Relaxed structures: Cc Cu2SnS3(010) on R-3c LaAlO3(10-14)

2 cells of Cu2SnS3(010) on 2 of LaAlO3(10-14), with [101] along [20-2-1]; the film is strained by −0.9% and −1.3% in the plane and +1.0% along its normal. The learned potential PET-MAD placed the film on the substrate, for up to three pairs of terminations. DFT then relaxed up to 6 Å on each side of the interface, with the rest of the substrate held and the rest of the film rigid, and the same atoms of each slab alone.

The strained slab of Cc Cu2SnS3(010) alone (32 Cu, 48 S and 16 Sn atoms), relaxed in r2SCAN+rVV10:
96
Lattice="0 7.5583 0 -10.6992 0 0 0 0 34.56" pbc="T T F"
S -4.036 0.13 6.436
S -9.392 3.934 6.413
S -4.035 3.676 6.487
S -9.395 7.489 6.493
Cu -2.981 1.89 7.208
Cu -8.337 5.695 7.192
Sn -3.028 5.694 7.213
Sn -8.418 1.948 7.255
Cu -10.455 3.754 8.43
Cu -5.209 3.799 8.444
Cu -5.137 7.551 8.439
S -1.143 1.898 8.473
S -6.505 5.691 8.456
Cu -10.561 7.545 8.457
S -6.486 1.884 8.671
S -1.133 5.639 8.68
S -9.271 0.083 10.429
Sn -2.566 1.777 10.397
S -3.923 3.866 10.426
Sn -7.909 5.553 10.393
Cu -7.872 1.923 10.491
S -9.374 3.658 10.476
Cu -2.524 5.713 10.501
S -4.03 7.44 10.472
Cu -5.212 0.037 12.402
S -6.688 1.774 12.45
Cu -10.561 3.816 12.402
S -1.338 5.553 12.45
S -1.256 1.983 12.512
S -6.606 5.762 12.512
Sn -5.243 3.679 12.553
Sn -10.593 7.458 12.553
S -9.201 3.767 14.229
S -3.851 7.546 14.229
Cu -7.95 1.877 14.344
Cu -2.6 5.656 14.344
Cu -2.602 1.874 14.379
Cu -7.951 5.653 14.379
S -3.846 3.769 14.499
S -9.195 7.548 14.499
S -6.607 1.981 16.216
Sn -10.595 3.679 16.177
S -1.258 5.76 16.216
Sn -5.245 7.458 16.177
Cu -10.565 0.033 16.318
S -1.338 1.772 16.274
Cu -5.215 3.812 16.318
S -6.688 5.551 16.274
Cu -2.537 1.927 18.195
S -4.013 3.664 18.242
Cu -7.887 5.706 18.195
S -9.363 7.443 18.242
S -3.931 0.094 18.305
Sn -7.918 1.79 18.346
S -9.281 3.873 18.305
Sn -2.569 5.569 18.346
S -1.177 1.878 20.022
S -6.526 5.657 20.022
Cu -5.275 3.766 20.136
Cu -10.625 7.545 20.136
Cu -10.626 3.763 20.171
Cu -5.276 7.542 20.171
S -6.521 1.88 20.292
S -1.171 5.659 20.292
S -9.282 0.091 22.008
Sn -2.57 1.789 21.97
S -3.932 3.87 22.008
Sn -7.92 5.569 21.97
Cu -7.89 1.923 22.11
S -9.363 3.662 22.067
Cu -2.541 5.702 22.11
S -4.013 7.441 22.067
Cu -5.207 0.044 24
S -6.696 1.776 24.026
Cu -10.556 3.823 24
S -1.347 5.555 24.026
S -1.257 1.98 24.088
Sn -5.239 3.671 24.128
S -6.607 5.76 24.088
Sn -10.589 7.45 24.128
S -9.177 3.75 25.809
S -3.827 7.53 25.809
S -9.165 0.005 26.044
Cu -7.822 1.905 26.029
Cu -2.561 1.854 26.036
S -3.815 3.784 26.044
Cu -7.911 5.633 26.036
Cu -2.472 5.684 26.029
Cu -5.66 3.769 27.292
Cu -0.31 7.548 27.292
Sn -5.5 0.009 27.547
Sn -0.15 3.788 27.547
S -1.384 1.799 27.978
S -6.732 1.984 28.026
S -6.734 5.578 27.978
S -1.382 5.763 28.026

The interface (28 Al, 32 Cu, 28 La, 84 O, 48 S and 16 Sn atoms), relaxed in r2SCAN+rVV10:
236
Lattice="0 7.5583 0 -10.6992 0 0 0 0 56" pbc="T T F"
O -9.023 3.75 7.271
O -3.673 3.75 7.271
O -7.03 7.53 7.274
O -1.681 7.53 7.274
O -10.662 1.844 8.245
La -8.033 1.843 8.221
O -5.313 1.844 8.245
La -2.683 1.843 8.221
La -8.016 5.625 8.221
O -5.384 5.625 8.243
La -2.667 5.625 8.221
O -0.035 5.625 8.243
Al -10.488 3.741 8.362
Al -5.138 3.741 8.362
Al -5.562 7.52 8.363
Al -0.212 7.52 8.363
O -6.793 3.704 9.372
O -1.443 3.704 9.372
O -9.258 7.483 9.377
O -3.909 7.483 9.377
O -6.54 0.001 9.873
O -1.19 0.001 9.873
O -9.511 3.781 9.871
O -4.161 3.781 9.871
O -8.101 1.855 10.949
O -2.752 1.855 10.949
O -7.946 5.633 10.95
O -2.597 5.633 10.95
La -10.692 1.851 10.976
La -5.343 1.851 10.976
Al -8.023 3.744 10.954
Al -2.673 3.744 10.954
La -5.358 5.63 10.976
La -0.008 5.63 10.976
Al -8.027 7.523 10.956
Al -2.677 7.523 10.956
O -6.571 3.674 12.168
O -1.222 3.674 12.168
O -9.477 7.453 12.17
O -4.128 7.453 12.17
O -6.819 0.045 12.436
O -1.47 0.045 12.436
O -9.23 3.824 12.437
O -3.88 3.824 12.437
O -10.549 1.861 13.63
La -8.024 1.861 13.63
O -5.199 1.861 13.63
La -2.675 1.861 13.63
Al -5.35 3.75 13.63
Al 0 3.75 13.63
La -8.024 5.64 13.63
O -5.5 5.64 13.63
La -2.675 5.64 13.63
O -0.15 5.64 13.63
Al -5.35 7.53 13.63
Al 0 7.53 13.63
O -6.762 3.647 14.89
O -1.413 3.647 14.89
O -9.287 7.427 14.89
O -3.937 7.427 14.89
O -6.612 0.081 15.04
O -1.262 0.081 15.04
O -9.437 3.861 15.04
O -4.087 3.861 15.04
O -8.175 1.868 16.3
La -5.35 1.868 16.3
O -2.825 1.868 16.3
La 0 1.868 16.3
Al -8.024 3.758 16.3
Al -2.675 3.758 16.3
O -7.874 5.647 16.3
La -5.35 5.647 16.3
O -2.524 5.647 16.3
La 0 5.647 16.3
Al -8.024 7.537 16.3
Al -2.675 7.537 16.3
O -6.612 3.655 17.56
O -1.262 3.655 17.56
O -9.437 7.434 17.56
O -4.087 7.434 17.56
O -6.762 0.089 17.71
O -1.413 0.089 17.71
O -9.287 3.868 17.71
O -3.937 3.868 17.71
O -10.549 1.875 18.97
La -8.024 1.875 18.97
O -5.199 1.875 18.97
La -2.675 1.875 18.97
Al -5.35 3.765 18.97
Al 0 3.765 18.97
La -8.024 5.654 18.97
O -5.5 5.654 18.97
La -2.675 5.654 18.97
O -0.15 5.654 18.97
Al -5.35 7.544 18.97
Al 0 7.544 18.97
O -3.867 7.47 20.149
O -6.813 3.692 20.179
O -1.453 3.691 20.2
O -9.222 7.469 20.15
O -6.565 0.061 20.445
O -1.214 0.063 20.45
O -9.484 3.841 20.456
O -4.129 3.842 20.455
La -10.696 1.893 21.629
La -5.359 1.886 21.634
La -5.377 5.671 21.63
La -0.012 5.668 21.623
Al -2.696 7.552 21.641
O -8.109 1.887 21.655
O -2.751 1.885 21.666
Al -8.017 3.772 21.666
Al -2.673 3.772 21.67
O -7.955 5.66 21.658
O -2.596 5.662 21.666
Al -8.037 7.552 21.653
O -9.562 7.518 22.679
O -4.207 7.517 22.696
O -6.543 3.737 22.77
O -1.221 3.739 22.828
O -6.842 0.032 23.234
O -1.489 0.031 23.247
O -9.209 3.809 23.287
O -3.854 3.808 23.278
Al -5.492 3.776 24.218
Al -0.111 3.778 24.226
Al -10.514 7.555 24.196
Al -5.2 7.555 24.237
O -10.674 1.884 24.306
O -5.292 1.896 24.277
O -5.363 5.664 24.277
O -0.047 5.679 24.307
La -2.688 1.858 24.395
La -2.676 5.71 24.39
La -8.013 1.872 24.468
La -7.998 5.693 24.46
O -3.683 7.547 25.212
O -9.076 7.548 25.25
O -6.825 3.764 25.435
O -1.355 3.765 25.568
Sn -6.7 7.551 27.21
S -3.065 1.826 27.446
Cu -6.969 3.775 27.404
S -8.236 5.622 27.549
S -3.063 5.706 27.458
S -8.231 1.917 27.568
Sn -1.684 3.764 27.57
Cu -1.955 7.548 27.977
S -5.531 3.755 29.151
S -0.12 7.536 29.203
Cu -9.617 1.868 29.29
Cu -9.557 5.672 29.323
Cu -4.353 5.676 29.349
Cu -4.337 1.847 29.355
S -0.118 3.786 29.414
S -5.598 7.544 29.444
Sn -1.611 0.11 31.11
Sn -6.943 3.881 31.1
S -8.297 1.788 31.198
S -3.054 2.034 31.239
Cu -1.529 3.726 31.211
S -2.945 5.551 31.185
S -8.386 5.79 31.272
Cu -6.928 7.517 31.254
Cu -4.247 1.849 33.143
Cu -9.597 5.629 33.143
S -5.723 0.113 33.191
S -0.373 3.892 33.191
Sn -9.628 1.986 33.295
S -5.641 3.683 33.254
Sn -4.279 5.766 33.295
S -0.291 7.462 33.254
S -2.887 1.898 34.971
S -8.236 5.677 34.971
Cu -6.985 0.01 35.085
Cu -1.637 0.013 35.12
Cu -6.986 3.792 35.12
Cu -1.636 3.789 35.085
S -8.23 1.897 35.24
S -2.881 5.676 35.24
Sn -4.28 1.987 36.919
Sn -9.63 5.766 36.919
S -0.373 0.114 37.016
S -0.293 3.685 36.957
S -5.723 3.893 37.016
S -5.642 7.464 36.957
Cu -9.6 1.854 37.059
Cu -4.251 5.633 37.059
Cu -6.922 3.739 38.936
Cu -1.572 7.518 38.936
S -2.966 1.793 39.047
S -8.398 2.002 38.984
S -8.316 5.572 39.047
S -3.048 5.781 38.984
Sn -6.953 0.097 39.088
Sn -1.604 3.876 39.088
S -0.212 0.009 40.764
S -5.561 3.788 40.764
Cu -9.66 1.899 40.878
Cu -4.312 1.903 40.913
Cu -9.661 5.682 40.913
Cu -4.31 5.678 40.878
S -5.556 0.007 41.033
S -0.206 3.786 41.033
Sn -1.606 0.097 42.712
S -8.317 1.795 42.75
Sn -6.955 3.876 42.712
S -2.967 5.574 42.75
S -3.048 2.004 42.809
S -8.398 5.783 42.809
Cu -1.576 3.743 42.852
Cu -6.925 7.522 42.852
Cu -4.242 1.843 44.742
Cu -9.591 5.622 44.742
S -5.732 0.111 44.768
S -5.642 3.685 44.829
S -0.382 3.89 44.768
S -0.292 7.464 44.829
Sn -9.624 1.995 44.869
Sn -4.275 5.774 44.869
S -2.862 1.915 46.551
S -8.212 5.694 46.551
Cu -1.596 0.033 46.777
S -8.2 1.881 46.785
Cu -6.946 3.812 46.777
Cu -1.507 3.761 46.77
S -2.85 5.66 46.785
Cu -6.857 7.54 46.77
Cu -10.044 1.897 48.034
Cu -4.695 5.676 48.034
Sn -4.535 1.878 48.288
Sn -9.885 5.657 48.288
S -0.42 0.087 48.72
S -5.769 3.867 48.72
S -0.417 3.682 48.767
S -5.767 7.461 48.767

The interface (28 Al, 32 Cu, 28 La, 84 O, 48 S and 16 Sn atoms), relaxed in r2SCAN+rVV10:
236
Lattice="0 7.5583 0 -10.6992 0 0 0 0 56" pbc="T T F"
O -6.368 3.742 6.619
O -1.018 3.742 6.619
O -6.383 7.544 6.663
O -1.034 7.544 6.663
O -8.215 1.871 7.527
O -2.865 1.871 7.527
La -5.407 1.87 7.62
La -0.058 1.87 7.62
O -8.096 5.635 7.587
La -5.431 5.641 7.584
O -2.747 5.635 7.587
La -0.081 5.641 7.584
Al -7.858 3.738 7.71
Al -2.508 3.738 7.71
Al -7.878 7.549 7.732
Al -2.529 7.549 7.732
O -9.45 7.492 8.809
O -4.1 7.492 8.809
O -9.392 3.794 8.885
O -4.043 3.794 8.885
O -6.765 3.668 9.136
O -1.415 3.668 9.136
O -6.826 0.053 9.203
O -1.476 0.053 9.203
O -10.573 1.863 10.345
O -5.223 1.863 10.345
Al -5.355 3.751 10.326
Al -0.006 3.751 10.326
La -8.053 5.626 10.323
O -5.439 5.645 10.306
La -2.703 5.626 10.323
O -0.089 5.645 10.306
Al -10.692 7.535 10.325
Al -5.343 7.535 10.325
La -8.053 1.879 10.37
La -2.703 1.879 10.37
O -9.265 7.44 11.567
O -3.915 7.44 11.567
O -6.688 3.67 11.68
O -1.338 3.67 11.68
O -9.368 3.849 11.669
O -4.018 3.849 11.669
O -6.576 0.06 11.787
O -1.226 0.06 11.787
O -8.175 1.868 13.001
La -5.35 1.868 13.001
O -2.825 1.868 13.001
La 0 1.868 13.001
Al -8.024 3.758 13.001
Al -2.675 3.758 13.001
O -7.874 5.647 13.001
La -5.35 5.647 13.001
O -2.524 5.647 13.001
La 0 5.647 13.001
Al -8.024 7.537 13.001
Al -2.675 7.537 13.001
O -6.612 3.655 14.261
O -1.262 3.655 14.261
O -9.437 7.434 14.261
O -4.087 7.434 14.261
O -6.762 0.089 14.411
O -1.413 0.089 14.411
O -9.287 3.868 14.411
O -3.937 3.868 14.411
O -10.549 1.875 15.67
La -8.024 1.875 15.67
O -5.199 1.875 15.67
La -2.675 1.875 15.67
Al -5.35 3.765 15.67
Al 0 3.765 15.67
La -8.024 5.654 15.67
O -5.5 5.654 15.67
La -2.675 5.654 15.67
O -0.15 5.654 15.67
Al -5.35 7.544 15.67
Al 0 7.544 15.67
O -6.762 3.662 16.93
O -1.413 3.662 16.93
O -9.287 7.441 16.93
O -3.937 7.441 16.93
O -6.612 0.096 17.08
O -1.262 0.096 17.08
O -9.437 3.875 17.08
O -4.087 3.875 17.08
O -8.175 1.882 18.34
La -5.35 1.882 18.34
O -2.825 1.882 18.34
La 0 1.882 18.34
Al -8.024 3.772 18.34
Al -2.675 3.772 18.34
O -7.874 5.662 18.34
La -5.35 5.662 18.34
O -2.524 5.662 18.34
La 0 5.662 18.34
Al -8.024 7.551 18.34
Al -2.675 7.551 18.34
O -6.567 3.68 19.542
O -1.254 3.674 19.601
O -6.714 0.089 19.707
O -1.335 0.105 19.656
O -4.019 7.444 19.691
O -9.379 7.469 19.666
O -9.262 3.86 19.798
O -3.921 3.879 19.773
O -10.578 1.897 21.05
La -8.054 1.852 20.985
O -5.188 1.88 21.004
La -2.673 1.901 20.987
Al -5.354 3.777 21
Al -0.003 3.78 21.043
La -8.035 5.699 21.03
O -5.483 5.67 21.04
La -2.702 5.659 21.028
O -0.105 5.658 21.003
Al -5.369 7.554 21.041
Al -0.014 7.553 20.998
O -6.825 3.64 22.108
O -1.401 0.041 22.191
O -6.73 0.133 22.323
O -1.444 3.731 22.261
O -9.431 7.481 22.443
O -4.155 3.862 22.511
O -4.107 7.473 22.501
O -9.512 3.877 22.577
Al -2.575 0.013 23.533
Al -7.927 3.768 23.518
O -2.807 1.865 23.572
O -7.906 5.657 23.551
O -2.672 5.687 23.641
Al -7.96 0.013 23.694
O -8.229 1.916 23.664
La -5.383 1.92 23.675
Al -2.635 3.769 23.686
La -0.107 5.704 23.718
La -0.032 1.857 23.758
La -5.404 5.651 23.82
O -1.247 0.055 24.715
O -6.564 3.736 24.666
O -6.424 0.096 24.929
O -1.077 3.79 24.892
S -9.264 7.288 25.744
S -3.917 3.641 25.761
Cu -6.107 3.846 26.544
Cu -0.72 0.071 26.571
Sn -7.191 0.045 26.919
Sn -1.821 3.798 26.909
S -0.384 2.016 27.622
S -5.77 5.8 27.603
S -6.596 2.208 27.904
S -1.237 5.968 27.89
Cu -1.897 0.824 28.647
Cu -7.258 4.592 28.641
S -8.735 0.15 29.535
S -3.383 3.932 29.534
S -3.604 0.066 29.736
Cu -10.179 1.875 29.736
S -8.958 3.846 29.748
Cu -4.835 5.655 29.71
Sn -4.907 2.083 29.789
Sn -10.264 5.859 29.783
S -0.965 2.079 31.433
S -6.308 5.859 31.426
Cu -7.58 0.189 31.586
Cu -2.232 0.193 31.551
Cu -7.582 3.972 31.551
Cu -2.231 3.968 31.586
S -6.336 2.085 31.706
S -0.987 5.864 31.706
S -3.575 0.297 33.423
Sn -10.287 1.995 33.385
S -8.925 4.076 33.423
Sn -4.937 5.774 33.385
S -8.844 0.088 33.482
Cu -4.967 2.128 33.525
S -3.495 3.867 33.482
Cu -10.316 5.907 33.525
Cu -7.645 0.242 35.402
S -6.169 1.979 35.45
Cu -2.295 4.022 35.402
S -0.82 5.759 35.45
S -0.901 2.188 35.512
S -6.251 5.968 35.512
Sn -2.264 0.106 35.553
Sn -7.614 3.885 35.553
S -9.006 0.194 37.23
S -3.656 3.973 37.23
Cu -4.907 2.082 37.344
Cu -10.257 5.861 37.344
Cu -10.255 2.079 37.379
Cu -4.906 5.858 37.379
S -3.662 0.195 37.499
S -9.011 3.974 37.499
Sn -7.612 0.105 39.177
S -6.25 2.186 39.216
Sn -2.262 3.884 39.177
S -0.9 5.965 39.216
Cu -2.292 0.238 39.318
S -0.82 1.978 39.274
Cu -7.642 4.017 39.318
S -6.169 5.757 39.274
S -3.494 0.09 41.242
Cu -10.32 2.132 41.195
S -8.844 3.869 41.242
Cu -4.97 5.911 41.195
S -8.926 0.299 41.305
Sn -4.939 1.995 41.346
S -3.576 4.078 41.305
Sn -10.288 5.774 41.346
S -0.981 2.083 43.022
S -6.331 5.862 43.022
Cu -2.232 0.193 43.136
Cu -7.582 3.972 43.136
Cu -7.58 0.189 43.171
Cu -2.231 3.968 43.171
S -6.336 2.085 43.292
S -0.987 5.864 43.292
S -8.92 0.041 44.998
Sn -10.292 2.007 44.986
S -3.57 3.82 44.998
Sn -4.943 5.786 44.986
S -3.518 0.27 45.06
Cu -4.966 2.024 45.087
S -8.868 4.049 45.06
Cu -10.316 5.803 45.087
Cu -7.31 0.17 46.463
Cu -1.96 3.949 46.463
S -6.24 2.035 46.98
S -0.89 5.814 46.98
S -0.777 2.199 47.133
S -6.127 5.978 47.133
Sn -2.277 0.233 47.297
Sn -7.626 4.013 47.297
Cu -4.803 1.46 48.418
Cu -10.152 5.239 48.418
S -3.3 0.368 49.398
S -8.65 4.147 49.398

The strained slab of Cc Cu2SnS3(010) alone (32 Cu, 48 S and 16 Sn atoms), relaxed in r2SCAN+rVV10:
96
Lattice="0 7.5583 0 -10.6992 0 0 0 0 38.4" pbc="T T F"
S -8.701 0.409 7.148
S -3.351 4.188 7.148
Cu -10.2 1.462 8.171
Cu -4.851 5.242 8.171
Sn -7.697 0.256 9.261
Sn -2.347 4.035 9.261
S -6.176 2.214 9.44
S -0.827 5.993 9.44
S -0.962 2.053 9.585
S -6.311 5.832 9.585
Cu -2.006 0.188 10.116
Cu -7.355 3.967 10.116
S -8.904 0.279 11.505
Cu -10.377 2.013 11.471
S -3.555 4.059 11.505
Cu -5.027 5.792 11.471
S -3.617 0.021 11.567
Sn -4.969 2.008 11.582
S -8.966 3.8 11.567
Sn -10.319 5.787 11.582
S -1.034 2.075 13.291
S -6.383 5.854 13.291
Cu -7.608 0.186 13.416
Cu -2.259 0.19 13.381
Cu -7.609 3.969 13.381
Cu -2.258 3.965 13.416
S -6.364 2.082 13.537
S -1.014 5.861 13.537
Sn -10.314 1.992 15.215
Sn -4.964 5.771 15.215
S -8.871 0.085 15.312
S -3.602 0.294 15.253
S -3.522 3.864 15.312
S -8.952 4.073 15.253
Cu -4.994 2.125 15.355
Cu -10.343 5.904 15.355
Cu -7.672 0.239 17.232
Cu -2.323 4.019 17.232
S -6.196 1.976 17.28
S -0.929 2.186 17.343
S -0.847 5.756 17.28
S -6.278 5.965 17.343
Sn -2.291 0.102 17.384
Sn -7.641 3.882 17.384
S -9.033 0.191 19.06
S -3.683 3.97 19.06
Cu -10.283 2.076 19.209
Cu -4.934 2.079 19.174
Cu -10.284 5.858 19.174
Cu -4.933 5.855 19.209
S -3.689 0.192 19.329
S -9.038 3.971 19.329
Sn -7.639 0.102 21.008
S -6.277 2.183 21.046
Sn -2.289 3.881 21.008
S -0.927 5.962 21.046
Cu -2.319 0.235 21.148
S -0.847 1.975 21.105
Cu -7.669 4.014 21.148
S -6.196 5.754 21.105
Cu -10.347 2.129 23.025
Cu -4.997 5.908 23.025
S -3.522 0.087 23.073
S -8.953 0.296 23.135
S -8.871 3.866 23.073
S -3.603 4.075 23.135
Sn -4.966 1.992 23.177
Sn -10.316 5.771 23.177
S -1.008 2.08 24.852
S -6.358 5.859 24.852
Cu -7.608 0.186 25.002
Cu -2.259 0.19 24.967
Cu -7.609 3.969 24.967
Cu -2.258 3.965 25.002
S -6.364 2.082 25.122
S -1.014 5.861 25.122
S -8.947 0.038 26.828
Sn -10.319 2.004 26.817
S -3.597 3.817 26.828
Sn -4.97 5.783 26.817
S -3.545 0.267 26.891
Cu -4.993 2.021 26.917
S -8.895 4.046 26.891
Cu -10.343 5.8 26.917
Cu -7.337 0.167 28.294
Cu -1.988 3.946 28.294
S -6.267 2.032 28.81
S -0.918 5.811 28.81
S -0.804 2.196 28.964
S -6.154 5.975 28.964
Sn -2.304 0.23 29.127
Sn -7.654 4.01 29.127
Cu -4.83 1.457 30.248
Cu -10.179 5.236 30.248
S -3.328 0.365 31.228
S -8.677 4.144 31.228
